Relaxed point defects in Ge4TeSe3 (R3m)

Each is one defect in a periodic cell, named by the atoms that it adds and removes. Nearby atoms may have rearranged, and its site needn't be the most stable one. Unless it was free, the lattice is the bulk crystal's, which may come from another functional.

One interstitial Fe atom (FeGe24Se18Te6, charge +4, atomic moments summing to 2.2 μB), loosely relaxed in r2SCAN+rVV10:
49
Lattice="0 -9.1858 -3.5674 0 0 10.7022 -11.9327 -2.2964 -3.5674" pbc="T T T"
Te -11.743 -6.912 -5.09
Se -9.824 -10.314 -4.808
Ge -11.839 -9.297 -3.762
Ge -4.021 -9.284 -3.61
Ge -9.781 -5.636 -3.613
Ge -0.065 -8.962 -3.496
Ge -6.081 -5.769 -3.366
Ge -8.094 -9.075 -3.286
Se -1.622 -8.082 -1.726
Se -9.8 -8.131 -1.532
Se -5.795 -1.294 -1.394
Te -7.888 -4.612 -1.333
Se -5.963 -8.121 -1.198
Se -11.881 -4.53 -1.215
Se -3.964 -4.622 -1.058
Ge -8.005 -7.041 -0.122
Ge -9.93 -10.166 -0.017
Ge -1.962 -3.383 0.025
Ge -6.223 -10.325 0.085
Ge -5.852 -3.373 0.111
Ge -10.013 -3.328 0.086
Ge -4.033 -6.849 0.202
Se -5.744 -6.089 1.945
Te -3.673 -2.293 2.025
Te -7.825 -9.337 2.073
Te 0.001 -9.098 2.155
Se -10.088 -5.685 2.243
Se -2.085 -5.739 2.358
Se -8.084 -2.297 2.414
Se -3.961 -9.365 2.483
Ge -4.13 -4.939 3.415
Ge -1.738 -0.864 3.401
Ge -5.846 -8.087 3.539
Ge -10.138 -7.87 3.529
Ge -2.085 -7.975 3.673
Ge -8.14 -4.553 3.659
Ge -0.227 -4.395 3.72
Fe -4.36 -2.679 4.422
Se -9.688 -3.673 5.443
Se -1.973 -3.457 5.432
Te -4.01 -6.823 5.697
Se -0.138 -6.739 5.891
Se -7.92 -6.944 6.019
Se -5.922 -3.443 6.123
Ge -0.175 -2.337 6.927
Ge -2.023 -5.472 7.037
Ge -8.096 -2.477 7.006
Ge -4.092 -2.195 7.625
Se -1.986 -1.09 9.502

One interstitial Fe atom (FeGe24Se18Te6), loosely relaxed in r2SCAN+rVV10:
49
Lattice="0 -9.1858 -3.5674 0 0 10.7022 -11.9327 -2.2964 -3.5674" pbc="T T T"
Se -6.052 -10.236 -4.818
Se -10.093 -10.281 -4.398
Se -7.901 -6.76 -4.265
Ge -9.9 -5.379 -3.777
Ge -4.049 -9.33 -3.337
Ge -6.078 -5.469 -3.033
Ge -8.381 -8.953 -2.925
Se -1.505 -8.286 -2.137
Se -5.463 -8.463 -1.428
Se -10.155 -7.999 -1.293
Se -3.272 -4.903 -1.337
Te -8.515 -4.302 -1.327
Ge -0.341 -6.93 -0.332
Ge -8.229 -6.724 -0.086
Ge -1.423 -3.577 -0.077
Ge -6.149 -3.321 -0.011
Ge -9.954 -10.172 0.126
Ge -3.615 -7.081 0.052
Ge -10.442 -3.294 0.459
Se -5.608 -5.965 1.208
Te -7.483 -9.35 1.568
Te -3.623 -2.689 1.667
Se -7.706 -2.532 1.926
Se -9.631 -5.909 1.961
Se -11.375 -9.38 2.107
Te -0.363 -8.965 2.403
Se -2.311 -5.7 2.669
Se -0.452 -2.165 2.807
Se -4.179 -8.854 2.915
Ge -7.77 -4.725 3.3
Ge -9.564 -8.071 3.358
Ge -6.08 -7.211 3.354
Ge -5.924 -1.416 3.367
Ge -4.565 -5.034 3.604
Ge -2.597 -1.133 3.744
Ge -0.516 -4.399 4.037
Ge -2.246 -7.762 4.134
Fe -4.29 -2.84 4.228
Se -9.352 -3.705 5.028
Te -11.36 -7.111 5.253
Se -2.409 -3.511 5.577
Te -4.183 -6.74 6.162
Se -5.715 -3.238 6.172
Ge -7.997 -2.281 6.677
Ge -0.493 -2.285 7.034
Ge -11.556 -2.35 7.114
Ge -1.958 -5.803 7.376
Ge -4.258 -1.838 7.846
Se -1.441 -1.416 9.258

One interstitial Fe atom (FeGe24Se18Te6, charge -2), relaxed in r2SCAN+rVV10:
49
Lattice="0 -9.1858 -3.5674 0 0 10.7022 -11.9327 -2.2964 -3.5674" pbc="T T T"
Se -10.199 -10.229 -4.28
Se -7.953 -6.768 -4.084
Ge -9.963 -5.406 -3.649
Ge -8.222 -9.178 -3.159
Ge -3.668 -9.663 -3.127
Ge -5.268 -5.043 -2.618
Se -1.503 -7.937 -1.827
Se -3.059 -4.501 -1.636
Se -5.544 -8.913 -1.54
Ge -7.318 -6.532 -1.47
Te -8.612 -4.134 -1.424
Se -9.537 -8.084 -1.32
Se -5.437 -1.317 -1.168
Ge -3.874 -7.534 -0.198
Ge -0.214 -6.55 -0.137
Ge -9.929 -10.237 0.012
Ge -5.779 -3.779 0.049
Ge -10.539 -3.402 0.383
Ge -0.893 -3.08 0.477
Ge -3.405 -9.815 0.929
Se -6.092 -6.274 1.022
Te -7.645 -9.554 1.316
Te -3.609 -2.953 1.692
Se -11.496 -9.254 1.836
Se -7.649 -2.786 1.777
Te -0.967 -9.281 2.109
Se -10.314 -5.54 2.209
Se -2.642 -5.904 2.598
Se -0.657 -1.993 2.734
Se -4.506 -8.873 3.027
Ge -9.7 -7.868 3.08
Ge -8.207 -4.803 3.25
Ge -6.521 -6.847 3.402
Ge -6.017 -1.809 3.357
Ge -0.578 -4.481 3.636
Ge -11.51 -11.109 3.745
Ge -4.693 -5.156 3.938
Ge -2.379 -7.878 4.067
Fe -4.244 -2.876 4.24
Te -11.248 -7.102 5.108
Se -9.175 -3.651 5.335
Se -2.248 -3.744 5.3
Te -4.305 -6.796 6.229
Se -5.421 -3.079 6.318
Ge -7.795 -2.179 6.915
Ge -1.095 -2.406 7.133
Ge -1.902 -5.79 7.239
Ge -3.82 -1.827 7.794
Se -1.169 -1.11 9.724

One interstitial Fe atom (FeGe24Se18Te6, charge -1, atomic moments summing to 1.2 μB), loosely relaxed in r2SCAN+rVV10:
49
Lattice="0 -9.1858 -3.5674 0 0 10.7022 -11.9327 -2.2964 -3.5674" pbc="T T T"
Se -9.869 -10.454 -4.919
Ge -4.259 -9.805 -3.658
Ge -11.827 -9.291 -3.675
Ge -9.977 -5.67 -3.721
Ge -8.06 -9.051 -3.545
Ge -0.061 -9.01 -3.106
Se -9.676 -8.134 -1.797
Se -4.272 -4.926 -1.763
Te -8.01 -4.617 -1.565
Fe -4.005 -2.672 -1.592
Se -1.741 -8.215 -1.4
Te -0.258 -4.652 -1.414
Te -11.81 -11.439 -1.296
Se -5.833 -8.031 -1.118
Se -11.869 -4.62 -0.953
Ge -7.958 -6.99 -0.244
Ge -5.948 -3.178 -0.241
Ge -9.829 -9.971 -0.004
Ge -4.134 -6.614 0.202
Ge -9.938 -3.373 0.199
Ge -2.408 -3.328 0.162
Ge -6.009 -10.121 0.359
Se -5.711 -5.667 1.983
Te -7.965 -9.111 2.305
Se -3.95 -9.074 2.375
Se -9.88 -5.767 2.354
Se -1.847 -5.753 2.44
Te -3.853 -2.219 2.459
Se -7.948 -2.115 2.591
Ge -5.834 -7.767 3.526
Ge -11.751 -4.66 3.594
Ge -3.891 -4.727 3.577
Ge -2.032 -7.88 3.832
Ge -10.095 -7.845 3.818
Ge -8.114 -4.336 3.831
Ge -1.777 -1.035 3.786
Ge -0.033 -4.502 3.931
Se -9.946 -3.631 5.433
Se -1.74 -3.657 5.6
Se -8.242 -6.987 5.7
Se -5.883 -3.518 5.661
Te -4.041 -7.086 5.788
Se -0.064 -7.058 6.064
Ge -3.999 -2.2 6.906
Ge -7.834 -2.405 6.956
Ge -1.923 -5.717 7.137
Ge -6.068 -5.635 7.097
Se -6.149 -1.383 8.675
Se -2.041 -1.194 9.632

One interstitial Fe atom (FeGe24Se18Te6, charge +1, atomic moments summing to 3 μB), loosely relaxed in r2SCAN+rVV10:
49
Lattice="0 -9.1858 -3.5674 0 0 10.7022 -11.9327 -2.2964 -3.5674" pbc="T T T"
Ge -11.847 -11.298 -6.966
Se -9.941 -10.472 -5.028
Te -11.783 -6.82 -4.963
Ge -11.772 -9.312 -3.771
Ge -9.732 -5.476 -3.713
Ge -3.808 -9.299 -3.497
Ge -8.028 -8.988 -3.35
Ge -5.917 -5.593 -3.306
Se -10.038 -8.188 -1.897
Se -1.696 -8.293 -1.814
Se -6.142 -8.274 -1.611
Se -5.775 -1.274 -1.406
Te -7.92 -4.624 -1.338
Se -3.851 -4.584 -0.923
Ge -8.054 -7.155 -0.343
Ge -9.962 -10.107 -0.238
Ge -6.215 -10.281 -0.091
Ge -10.111 -3.291 0.066
Ge -5.975 -3.336 0.056
Ge -1.879 -3.228 0.137
Ge -3.602 -6.768 0.362
Se -6.009 -6.49 1.408
Fe -4.469 -4.699 1.674
Se -8.098 -2.184 2.022
Te -0.053 -9.15 2.107
Te -7.907 -9.236 2.21
Se -9.801 -5.816 2.166
Te -3.995 -2.319 2.316
Se -2.249 -5.707 2.393
Se -0.089 -2.334 2.436
Se -11.83 -9.071 2.481
Se -3.942 -9.251 2.577
Ge -11.823 -4.691 3.389
Ge -8.18 -4.312 3.358
Ge -1.88 -0.957 3.492
Ge -5.896 -8.016 3.618
Ge -9.889 -7.921 3.742
Ge -2.145 -7.872 3.757
Ge -5.813 -5.162 3.78
Ge -0.264 -4.459 3.805
Se -9.481 -3.551 5.265
Se -1.739 -3.503 5.61
Te -3.843 -6.889 5.843
Se -5.729 -3.452 5.978
Se -7.804 -6.754 6.05
Ge -7.83 -2.483 6.959
Ge -1.814 -5.549 7.171
Ge -3.913 -2.089 7.67
Se -1.901 -1.194 9.331

One interstitial Fe atom (FeGe24Se18Te6, charge -3, atomic moments summing to 1.3 μB), relaxed in r2SCAN+rVV10:
49
Lattice="0 -9.1858 -3.5674 0 0 10.7022 -11.9327 -2.2964 -3.5674" pbc="T T T"
Se -9.879 -10.435 -4.786
Ge -10.093 -5.658 -3.745
Ge -11.886 -9.328 -3.603
Ge -8.055 -9.057 -3.537
Ge -0.052 -9.189 -3.095
Se -4.349 -4.913 -1.986
Se -9.613 -8.082 -1.752
Te -8.071 -4.582 -1.814
Fe -4.127 -2.675 -1.578
Te -0.391 -4.731 -1.445
Se -1.685 -8.326 -1.35
Se -5.864 -7.955 -1.149
Se -1.958 -1.239 -0.859
Se -11.877 -4.686 -0.833
Ge -7.934 -6.834 -0.296
Ge -6.124 -3.124 -0.34
Ge -9.788 -9.925 0.035
Ge -4.117 -6.539 0.088
Ge -4.265 -0.854 0.063
Ge -2.625 -3.412 0.204
Ge -9.923 -3.392 0.265
Ge -5.97 -9.995 0.429
Ge -11.857 -6.953 0.368
Se -5.613 -5.473 1.812
Te -7.999 -9.015 2.319
Te -11.671 -2.286 2.275
Se -4.122 -8.883 2.366
Se -1.784 -5.841 2.449
Se -9.954 -5.75 2.477
Te -3.802 -2.23 2.566
Se -7.895 -2.081 2.664
Ge -5.937 -7.465 3.411
Ge -3.745 -4.779 3.712
Ge -11.826 -4.612 3.679
Ge -2.074 -7.973 3.81
Ge -10.205 -7.865 3.871
Ge -8.084 -4.323 3.858
Ge -1.766 -1.08 3.945
Se -10.01 -3.656 5.361
Se -1.704 -3.908 5.529
Te -4.076 -7.155 5.688
Se -8.413 -7.037 5.68
Se -5.583 -3.314 5.671
Se -0.108 -7.26 6.042
Ge -6.044 -5.501 6.882
Ge -7.654 -2.361 6.86
Ge -3.594 -2.051 6.945
Ge -1.968 -5.924 7.077
Se -6.16 -1.307 8.592

One interstitial Fe atom (FeGe24Se18Te6, charge -4), relaxed in r2SCAN+rVV10:
49
Lattice="0 -9.1858 -3.5674 0 0 10.7022 -11.9327 -2.2964 -3.5674" pbc="T T T"
Ge -11.321 -11.202 -6.653
Te -11.582 -7.093 -5.199
Se -10.997 -10.154 -4.366
Se -8.35 -6.753 -4.164
Ge -3.915 -9.285 -3.881
Ge -8.678 -9.414 -3.454
Ge -10.245 -5.14 -3.467
Ge -6.088 -5.796 -3.225
Se -1.889 -8.731 -2.362
Se -5.944 -8.542 -2.387
Se -9.8 -8.506 -1.421
Ge -7.834 -6.806 -1.386
Se -3.144 -5.143 -1.398
Te -8.632 -4.143 -1.296
Ge -5.563 -4.268 -0.949
Ge -4.751 -8.292 -0.338
Ge -1.921 -3.345 -0.183
Ge -2.295 -7.886 0.004
Ge -9.378 -10.327 0.41
Ge -10.521 -3.155 0.527
Se -6.073 -6.322 0.589
Te -4.312 -2.809 1.111
Te -7.399 -9.139 1.986
Se -9.651 -5.623 2.281
Se -11.166 -9.294 2.378
Te -0.279 -9.088 2.548
Se -1.862 -5.289 2.623
Se -3.864 -8.165 2.729
Se -7.285 -2.362 2.683
Se -0.491 -2.115 3.014
Ge -5.591 -6.277 3.321
Ge -3.989 -4.184 3.402
Ge -9.616 -7.736 3.697
Ge -11.76 -4.738 3.829
Ge -1.903 -7.369 4.041
Ge -7.748 -4.505 3.97
Ge -0.086 -4.298 4.189
Ge -5.478 -1.306 4.188
Ge -2.376 -1.129 4.391
Fe -3.879 -2.662 5.22
Se -9.616 -3.59 5.405
Te -4.052 -6.625 5.926
Se -1.824 -3.742 5.972
Se -6.042 -3.634 6.059
Ge -3.977 -1.41 7.125
Ge -7.737 -2.092 7.258
Ge -1.672 -5.938 7.388
Se -5.805 -1.272 8.716
Se -2.073 -1.442 8.789
